Relaxed structures from a DFT study of HfI4 adsorbed on bare Mo(110)

They can include metastable forms and reference structures, such as a clean host or a free molecule. Learned potentials proposed many of the starting structures, and made any amorphous part.

A slab (HfI4Mo64), relaxed in r2SCAN+rVV10 with the first 32 atoms held:
69
Lattice="10.8912 0 0 -3.6304 10.2683 0 0 0 28" pbc="T T F"
Mo 0.908 1.284 5
Mo 3.63 1.284 5
Mo 6.353 1.284 5
Mo 9.076 1.284 5
Mo 0 3.851 5
Mo 2.723 3.851 5
Mo 5.446 3.851 5
Mo 8.168 3.851 5
Mo -0.908 6.418 5
Mo 1.815 6.418 5
Mo 4.538 6.418 5
Mo 7.261 6.418 5
Mo -1.815 8.985 5
Mo 0.908 8.985 5
Mo 3.63 8.985 5
Mo 6.353 8.985 5
Mo 0 0 7.223
Mo 2.723 0 7.223
Mo 5.446 0 7.223
Mo 8.168 0 7.223
Mo -0.908 2.567 7.223
Mo 1.815 2.567 7.223
Mo 4.538 2.567 7.223
Mo 7.261 2.567 7.223
Mo -1.815 5.134 7.223
Mo 0.908 5.134 7.223
Mo 3.63 5.134 7.223
Mo 6.353 5.134 7.223
Mo -2.723 7.701 7.223
Mo 0 7.701 7.223
Mo 2.723 7.701 7.223
Mo 5.446 7.701 7.223
Mo 0.887 1.263 9.433
Mo 2.723 3.85 9.397
Mo 4.558 6.437 9.433
Mo 6.353 8.984 9.442
Mo 3.627 1.28 9.451
Mo 6.347 1.291 9.457
Mo 9.072 1.284 9.467
Mo -0.005 3.842 9.455
Mo 5.451 3.86 9.454
Mo 8.168 3.85 9.47
Mo -0.901 6.41 9.457
Mo 1.82 6.421 9.452
Mo 7.266 6.417 9.466
Mo -1.806 8.979 9.466
Mo 0.908 8.984 9.461
Mo 3.621 8.991 9.467
Mo 5.455 0.015 11.625
Mo 8.153 0.006 11.581
Mo 1.8 2.55 11.585
Mo 7.258 2.55 11.603
Mo 9.927 2.594 11.628
Mo 3.644 5.15 11.587
Mo 6.41 5.107 11.629
Mo -1.812 5.15 11.604
Mo -2.706 7.696 11.581
Mo -0.01 7.686 11.623
Mo 5.432 7.703 11.58
Mo 2.68 7.751 11.576
Mo -0.863 10.219 11.576
Mo -3.617 10.266 11.58
Mo 4.486 2.572 11.659
Mo 0.961 5.131 11.662
Hf 2.728 3.842 13.797
I 0.506 1.639 13.976
I 4.937 6.056 13.979
I 4.879 1.989 14.433
I 0.58 5.689 14.442

A slab (HfI4Mo64), relaxed in r2SCAN+rVV10 with the first 32 atoms held:
69
Lattice="10.8912 0 0 -3.6304 10.2683 0 0 0 28" pbc="T T F"
Mo 0.908 1.284 5
Mo 3.63 1.284 5
Mo 6.353 1.284 5
Mo 9.076 1.284 5
Mo 0 3.851 5
Mo 2.723 3.851 5
Mo 5.446 3.851 5
Mo 8.168 3.851 5
Mo -0.908 6.418 5
Mo 1.815 6.418 5
Mo 4.538 6.418 5
Mo 7.261 6.418 5
Mo -1.815 8.985 5
Mo 0.908 8.985 5
Mo 3.63 8.985 5
Mo 6.353 8.985 5
Mo 0 0 7.223
Mo 2.723 0 7.223
Mo 5.446 0 7.223
Mo 8.168 0 7.223
Mo -0.908 2.567 7.223
Mo 1.815 2.567 7.223
Mo 4.538 2.567 7.223
Mo 7.261 2.567 7.223
Mo -1.815 5.134 7.223
Mo 0.908 5.134 7.223
Mo 3.63 5.134 7.223
Mo 6.353 5.134 7.223
Mo -2.723 7.701 7.223
Mo 0 7.701 7.223
Mo 2.723 7.701 7.223
Mo 5.446 7.701 7.223
Mo 6.336 1.274 9.446
Mo -0.02 3.837 9.437
Mo 5.445 3.845 9.407
Mo 8.181 3.861 9.45
Mo 7.28 6.436 9.423
Mo -1.806 8.97 9.445
Mo 3.64 9.007 9.429
Mo 0.91 1.281 9.47
Mo 3.623 1.277 9.456
Mo 9.075 1.286 9.454
Mo 2.718 3.845 9.464
Mo -0.898 6.422 9.463
Mo 1.817 6.409 9.456
Mo 4.516 6.434 9.456
Mo 0.91 8.979 9.476
Mo 6.357 8.988 9.451
Mo 6.341 5.207 11.529
Mo 9.995 2.516 11.623
Mo 1.748 2.607 11.631
Mo 7.219 2.559 11.632
Mo 0.912 5.115 11.579
Mo -0.05 7.733 11.629
Mo 2.722 7.715 11.607
Mo 5.433 7.717 11.599
Mo 8.165 7.672 11.573
Mo -0.877 10.249 11.613
Mo 1.881 10.217 11.598
Mo 4.552 10.243 11.578
Mo 7.247 10.267 11.581
Mo 4.55 2.576 11.666
Mo 3.721 5.101 11.698
Mo 9.032 5.113 11.651
Hf 5.752 3.916 13.806
I 3.117 1.592 13.926
I 2.146 6.16 13.88
I 8.709 3.356 14.054
I 5.195 4.646 16.405

A slab (HfI4Mo64), relaxed in rev-vdW-DF2 with the first 32 atoms held:
69
Lattice="10.9054 0 0 -3.6351 10.2817 0 0 0 28.0364" pbc="T T F"
Mo 0.909 1.286 5.007
Mo 3.635 1.286 5.007
Mo 6.361 1.286 5.007
Mo 9.088 1.286 5.007
Mo 0 3.856 5.007
Mo 2.727 3.856 5.007
Mo 5.453 3.856 5.007
Mo 8.179 3.856 5.007
Mo -0.909 6.426 5.007
Mo 1.817 6.426 5.007
Mo 4.544 6.426 5.007
Mo 7.27 6.426 5.007
Mo -1.817 8.997 5.007
Mo 0.909 8.997 5.007
Mo 3.635 8.997 5.007
Mo 6.361 8.997 5.007
Mo 0 0 7.232
Mo 2.727 0 7.232
Mo 5.453 0 7.232
Mo 8.179 0 7.232
Mo -0.909 2.57 7.232
Mo 1.817 2.57 7.232
Mo 4.544 2.57 7.232
Mo 7.27 2.57 7.232
Mo -1.817 5.141 7.232
Mo 0.909 5.141 7.232
Mo 3.635 5.141 7.232
Mo 6.361 5.141 7.232
Mo -2.727 7.711 7.232
Mo 0 7.711 7.232
Mo 2.727 7.711 7.232
Mo 5.453 7.711 7.232
Mo 3.622 1.262 9.444
Mo 5.441 3.863 9.414
Mo 7.288 6.446 9.444
Mo 0.899 1.295 9.476
Mo 6.359 1.267 9.459
Mo 9.089 1.284 9.468
Mo 0.003 3.86 9.468
Mo 2.73 3.856 9.468
Mo 8.195 3.864 9.459
Mo -0.902 6.429 9.481
Mo 1.835 6.413 9.475
Mo 4.545 6.422 9.468
Mo -1.828 9.004 9.461
Mo 0.908 8.989 9.481
Mo 3.632 8.992 9.468
Mo 6.349 9.002 9.476
Mo 2.711 0.022 11.605
Mo 1.751 2.604 11.599
Mo 4.509 2.555 11.604
Mo 7.223 2.604 11.569
Mo -1.756 5.118 11.618
Mo 0.925 5.14 11.619
Mo 6.364 5.179 11.604
Mo 0.019 7.697 11.583
Mo 2.732 7.696 11.619
Mo 8.152 7.718 11.605
Mo 5.398 7.763 11.599
Mo 1.86 10.231 11.618
Mo -3.622 10.272 11.604
Mo 8.199 0.013 11.666
Mo 9.991 2.547 11.666
Mo 3.688 5.104 11.762
Hf 5.666 3.705 13.795
I 4.212 0.982 14.023
I 7.748 5.983 14.023
I 8.264 1.868 14.086
I 3.419 5.293 14.609

A slab (HfI4Mo64), relaxed in vdW-DF2 with the first 32 atoms held:
69
Lattice="11.1831 0 0 -3.7277 10.5435 0 0 0 28.7504" pbc="T T F"
Mo 0.932 1.318 5.134
Mo 3.727 1.318 5.134
Mo 6.523 1.318 5.134
Mo 9.319 1.318 5.134
Mo 0 3.954 5.134
Mo 2.796 3.954 5.134
Mo 5.592 3.954 5.134
Mo 8.387 3.954 5.134
Mo -0.932 6.59 5.134
Mo 1.864 6.59 5.134
Mo 4.66 6.59 5.134
Mo 7.456 6.59 5.134
Mo -1.864 9.226 5.134
Mo 0.932 9.226 5.134
Mo 3.727 9.226 5.134
Mo 6.523 9.226 5.134
Mo 0 0 7.417
Mo 2.796 0 7.417
Mo 5.592 0 7.417
Mo 8.387 0 7.417
Mo -0.932 2.636 7.417
Mo 1.864 2.636 7.417
Mo 4.66 2.636 7.417
Mo 7.456 2.636 7.417
Mo -1.864 5.272 7.417
Mo 0.932 5.272 7.417
Mo 3.727 5.272 7.417
Mo 6.523 5.272 7.417
Mo -2.796 7.907 7.417
Mo 0 7.907 7.417
Mo 2.796 7.907 7.417
Mo 5.592 7.907 7.417
Mo 0.927 1.323 9.71
Mo 3.715 1.291 9.69
Mo 6.516 1.31 9.714
Mo 9.313 1.322 9.708
Mo -0.006 3.956 9.714
Mo 2.804 3.952 9.716
Mo 5.585 3.958 9.683
Mo 8.392 3.964 9.714
Mo -0.929 6.591 9.724
Mo 1.884 6.576 9.715
Mo 4.664 6.582 9.716
Mo 7.477 6.61 9.69
Mo -1.876 9.234 9.696
Mo 0.931 9.222 9.724
Mo 3.724 9.23 9.714
Mo 6.517 9.228 9.71
Mo -0.001 0 11.89
Mo 2.773 0.025 11.89
Mo 8.403 0.001 11.914
Mo 4.637 2.623 11.926
Mo 7.443 2.644 11.943
Mo 10.255 2.621 11.914
Mo 1.801 2.679 11.883
Mo -1.797 5.249 11.921
Mo 0.945 5.279 11.903
Mo 6.528 5.297 11.926
Mo 0.017 7.896 11.87
Mo 2.793 7.893 11.903
Mo 8.356 7.92 11.89
Mo 5.53 7.952 11.883
Mo 1.907 10.488 11.921
Mo 3.78 5.234 12.067
Hf 5.717 3.865 14.199
I 4.199 0.941 14.451
I 7.969 6.27 14.451
I 8.099 2.18 14.882
I 3.463 5.459 15.12
